Relaxed structures: Mo0.5W0.5S2 on InSe

In the stack, the two sheets are strained by up to about 3% to share a cell.

The stack (In18Mo8S32Se18W8), relaxed in r2SCAN+rVV10:
84
Lattice="12.3716 0 0 -6.1853 10.7138 0 0 0 25.8829" pbc="T T F"
Se -0.001 2.382 7.052
Se 4.123 2.381 7.052
Se 8.247 2.382 7.053
Se -2.064 5.952 7.053
Se 2.062 5.952 7.055
Se 6.185 5.953 7.053
Se -4.124 9.524 7.052
Se 0 9.525 7.055
Se 4.123 9.524 7.055
In 0 0.001 8.273
In 4.12 0.002 8.268
In 8.248 0.002 8.269
In -2.062 3.571 8.269
In 2.06 3.569 8.268
In 6.185 3.572 8.269
In -4.125 7.145 8.268
In -0.001 7.143 8.267
In 4.124 7.144 8.268
In 0.004 0.004 11.07
In 4.118 0.005 11.065
In 8.248 0.007 11.066
In 2.062 3.565 11.065
In 6.185 3.572 11.067
In 10.307 3.569 11.066
In -0.005 7.141 11.063
In 4.13 7.141 11.066
In 8.244 7.143 11.066
Se -0.001 2.379 12.289
Se 4.121 2.381 12.29
Se 8.248 2.385 12.289
Se -2.07 5.949 12.281
Se 2.064 5.946 12.27
Se 6.189 5.952 12.289
Se -4.127 9.526 12.289
Se -0.006 9.53 12.271
Se 4.13 9.528 12.279
S 1.858 1.063 15.727
S 4.954 1.055 15.731
S 8.04 1.052 15.736
S 11.13 1.059 15.729
S 3.399 3.748 15.732
S 6.494 3.74 15.722
S 9.592 3.742 15.724
S 0.311 3.751 15.737
S -1.225 6.424 15.749
S 4.939 6.423 15.736
S 8.045 6.42 15.724
S -2.772 9.093 15.737
S 6.49 9.095 15.729
S 1.855 6.429 15.761
S 0.318 9.09 15.76
S 3.394 9.09 15.753
Mo 0.307 0.167 17.315
W 3.408 0.171 17.319
Mo 6.493 0.167 17.331
W 9.593 0.171 17.327
Mo -1.239 2.846 17.316
Mo 4.946 2.845 17.314
W 1.861 2.851 17.319
W 8.048 2.85 17.312
Mo -2.785 5.524 17.318
W 0.316 5.53 17.338
Mo 3.4 5.525 17.332
W 6.5 5.53 17.312
Mo -4.332 8.203 17.316
W -1.23 8.207 17.338
W 4.954 8.207 17.327
Mo 1.854 8.203 17.351
S 1.857 1.062 18.904
S 4.947 1.067 18.91
S 8.046 1.069 18.91
S 11.14 1.064 18.907
S 0.311 3.733 18.912
S 3.406 3.735 18.91
S 6.498 3.742 18.898
S 9.589 3.739 18.903
S -1.241 6.416 18.919
S 1.86 6.414 18.93
S 4.957 6.417 18.911
S 8.042 6.418 18.903
S -2.788 9.1 18.911
S 0.308 9.104 18.93
S 3.413 9.103 18.924
S 6.501 9.1 18.907
